Relaxed surfaces of RbV5Se8 (C2/m)

Miller indices refer to the conventional cell with roughly a = 18.8 Å, b = 3.7 Å, c = 9.0 Å, beta = 104.1°. A slab's termination, or an adsorbate's site, needn't be the most stable one. Unless it was free, the lattice is the bulk crystal's, which may come from another functional.

A (20-1) slab with H added as an adsorbate (1 H, 4 Rb, 32 Se and 20 V atoms, net moment 7 μB), relaxed in RPBE with the first 29 atoms held:
57
Lattice="7.5132 0 0 1.8783 11.3552 0 0 0 30.6748" pbc="T T F"
Rb 9.373 11.25 6.94
Se 3.731 8.333 7.705
Se 7.489 8.336 7.705
Se 3.734 4.96 8.077
Se 7.488 4.957 8.069
V 1.853 6.726 8.35
V 5.61 6.724 8.345
Se 1.862 1.92 9.163
Se 5.615 1.913 9.164
V 1.853 4.244 9.909
V 5.618 4.233 9.907
Se 5.6 10.465 10.096
V 3.767 8.678 10.262
V 7.434 8.682 10.267
Se 1.852 10.408 10.257
Se 1.847 6.913 10.691
Se 5.61 6.877 10.7
V 3.735 1.728 10.897
V 7.501 1.703 10.906
Se 3.737 4.069 11.614
Se 7.493 4.05 11.625
V 5.6 10.474 12.581
Se 5.595 1.057 12.719
Se 1.904 1.082 12.765
V 1.911 10.559 12.792
Se 3.738 8.825 12.893
Se 7.516 8.873 12.888
Rb 1.868 5.999 14.079
Rb 5.645 6.025 14.095
Se 3.761 3.182 15.232
Se 7.51 3.131 15.261
Se 5.615 10.94 15.403
Se 1.902 10.971 15.438
V 5.583 1.467 15.452
V 1.908 1.521 15.58
Se 7.546 7.956 16.549
Se 3.774 7.945 16.556
V 3.768 10.281 17.28
V 7.537 10.296 17.276
Se 1.918 5.131 17.446
Se 5.677 5.075 17.436
V 3.752 3.32 17.83
Se 5.681 1.582 17.946
V 7.622 3.343 17.859
Se 1.917 1.531 18.057
V 1.903 7.733 18.291
V 5.666 7.787 18.266
Se 1.903 10.067 19.024
Se 5.652 10.097 19.007
V 5.667 5.243 19.763
V 1.919 5.164 19.899
Se 3.855 7.026 20.04
Se 7.476 7.028 20.041
Se 3.821 3.613 20.417
Se 7.517 3.622 20.434
Rb 5.669 0.71 21.304
H 1.922 5.681 21.497

A (20-1) slab (4 Rb, 32 Se and 20 V atoms, net moment 7.8 μB), relaxed in RPBE with the first 29 atoms held:
56
Lattice="7.5132 0 0 1.8783 11.3552 0 0 0 30.6748" pbc="T T F"
Rb 9.373 11.25 6.94
Se 3.731 8.333 7.705
Se 7.489 8.336 7.705
Se 3.734 4.96 8.077
Se 7.488 4.957 8.069
V 1.853 6.726 8.35
V 5.61 6.724 8.345
Se 1.862 1.92 9.163
Se 5.615 1.913 9.164
V 1.853 4.244 9.909
V 5.618 4.233 9.907
Se 5.6 10.465 10.096
V 3.767 8.678 10.262
V 7.434 8.682 10.267
Se 1.852 10.408 10.257
Se 1.847 6.913 10.691
Se 5.61 6.877 10.7
V 3.735 1.728 10.897
V 7.501 1.703 10.906
Se 3.737 4.069 11.614
Se 7.493 4.05 11.625
V 5.6 10.474 12.581
Se 5.595 1.057 12.719
Se 1.904 1.082 12.765
V 1.911 10.559 12.792
Se 3.738 8.825 12.893
Se 7.516 8.873 12.888
Rb 1.868 5.999 14.079
Rb 5.645 6.025 14.095
Se 7.507 3.143 15.291
Se 3.762 3.201 15.261
V 5.575 1.475 15.406
Se 5.611 10.935 15.412
Se 1.909 10.97 15.453
V 1.907 1.535 15.584
Se 3.789 7.947 16.56
Se 7.549 7.962 16.551
V 3.783 10.288 17.28
V 7.533 10.308 17.273
Se 1.929 5.134 17.475
Se 5.694 5.104 17.48
Se 5.696 1.596 17.929
V 3.79 3.322 17.88
V 7.624 3.33 17.905
Se 1.94 1.548 18.071
V 1.913 7.775 18.27
V 5.676 7.769 18.263
Se 1.908 10.096 19.015
Se 5.66 10.091 19.013
V 1.924 5.286 19.828
V 5.682 5.281 19.823
Se 3.8 7.046 20.1
Se 7.557 7.049 20.104
Se 3.803 3.673 20.451
Se 7.559 3.671 20.469
Rb 5.663 0.763 21.244
